Relaxed structures: Fm-3m Ag(100) on C2/m BiSe2(100)

6 cells of Ag(100) on 1 of BiSe2(100), with [001] along [010]; the film is strained by +1.9% and −0.9% in the plane and −0.7% along its normal. The learned potential PET-MAD placed the film on the substrate, for up to three pairs of terminations. DFT then relaxed up to 6 Å on each side of the interface, with the rest of the substrate held and the rest of the film rigid, and the same atoms of each slab alone.

The interface (Ag36Bi16Se32), relaxed in r2SCAN+rVV10:
84
Lattice="4.1622 0 0 0 12.1382 0 0 0 51.2" pbc="T T F"
Se 0.021 0.497 6.669
Bi 1.554 4.266 7.405
Se 2.446 6.601 7.877
Bi 2.107 12.075 8.458
Se 0.016 9.944 8.627
Se 3.591 4.073 9.278
Se 0.013 1.92 10.268
Se 0.012 8.915 10.777
Bi 2.103 6.903 11.158
Se 2.044 11.706 11.858
Bi 2.081 2.245 12.397
Se 0 5.174 12.548
Se 2.081 8.134 13.629
Bi 0 11.063 13.78
Se 0 1.593 14.351
Bi 0 6.488 14.94
Se 2.081 4.425 15.279
Se 2.081 11.265 15.933
Se 2.081 9.092 16.899
Se 2.081 3.793 17.553
Bi 0 1.731 17.893
Se 0 6.626 18.481
Bi 0 9.294 19.052
Se 2.081 0.084 19.203
Se 0 3.045 20.285
Bi 2.081 5.973 20.436
Se 2.081 8.642 21.007
Bi 2.081 1.398 21.595
Se 0 11.474 21.935
Se 0 6.176 22.589
Se 0 4.003 23.554
Se 0 10.842 24.208
Bi 2.081 8.78 24.548
Se 2.081 1.536 25.137
Bi 2.081 4.205 25.708
Se 0 7.133 25.858
Se 2.081 10.094 26.94
Bi 0 0.884 27.091
Se 0.001 3.555 27.659
Bi 4.161 8.438 28.23
Se 2.082 6.434 28.769
Se 2.082 1.108 29.204
Se 2.096 11.056 30.129
Se 2.094 6.355 31.165
Bi 0.013 4.492 31.913
Bi 0.015 11.677 32.074
Se 0.013 8.942 32.433
Se 2.096 2.272 32.587
Ag 2.096 8.354 34.214
Ag 0.016 6.333 34.293
Ag 2.097 4.4 34.361
Ag 2.098 0.247 34.508
Ag 0.016 2.306 34.48
Ag 0.016 10.431 34.648
Ag 0.017 4.377 36.441
Ag 2.097 6.379 36.367
Ag 0.017 8.304 36.416
Ag 0.017 0.312 36.534
Ag 2.098 2.363 36.481
Ag 2.098 10.354 36.519
Ag 2.098 0.294 38.494
Ag 0.017 2.342 38.478
Ag 2.098 4.376 38.459
Ag 0.017 6.354 38.472
Ag 2.098 8.337 38.458
Ag 0.017 10.37 38.471
Ag 0.017 0.286 40.493
Ag 2.098 2.31 40.493
Ag 0.017 4.333 40.493
Ag 2.098 6.356 40.493
Ag 0.017 8.379 40.493
Ag 2.098 10.402 40.493
Ag 2.094 0.286 42.528
Ag 0.013 2.309 42.528
Ag 2.094 4.332 42.528
Ag 0.013 6.355 42.528
Ag 2.094 8.378 42.528
Ag 0.013 10.401 42.528
Ag 0.013 0.287 44.52
Ag 2.094 2.31 44.52
Ag 0.013 4.333 44.52
Ag 2.094 6.356 44.52
Ag 0.013 8.379 44.52
Ag 2.094 10.402 44.52

The strained slab of Fm-3m Ag(100) alone (Ag36), relaxed in r2SCAN+rVV10:
36
Lattice="4.1622 0 0 0 12.1382 0 0 0 24" pbc="T T F"
Ag 2.098 0.272 6.96
Ag 0.017 2.295 6.96
Ag 2.098 4.318 6.96
Ag 0.017 6.341 6.96
Ag 2.098 8.364 6.96
Ag 0.017 10.387 6.96
Ag 0.017 0.271 8.953
Ag 2.098 2.294 8.953
Ag 0.017 4.317 8.953
Ag 2.098 6.34 8.953
Ag 0.017 8.363 8.953
Ag 2.098 10.386 8.953
Ag 2.099 0.27 10.988
Ag 0.018 2.293 10.988
Ag 2.099 4.316 10.988
Ag 0.018 6.339 10.988
Ag 2.099 8.362 10.988
Ag 0.018 10.386 10.988
Ag 0.02 0.27 13.012
Ag 2.101 2.293 13.012
Ag 0.02 4.316 13.012
Ag 2.101 6.339 13.012
Ag 0.02 8.362 13.012
Ag 2.101 10.385 13.012
Ag 2.097 0.269 15.047
Ag 0.016 2.292 15.047
Ag 2.097 4.315 15.047
Ag 0.016 6.338 15.047
Ag 2.097 8.361 15.047
Ag 0.016 10.384 15.047
Ag 0.016 0.27 17.04
Ag 2.097 2.293 17.04
Ag 0.016 4.316 17.04
Ag 2.097 6.34 17.04
Ag 0.016 8.363 17.04
Ag 2.097 10.386 17.04
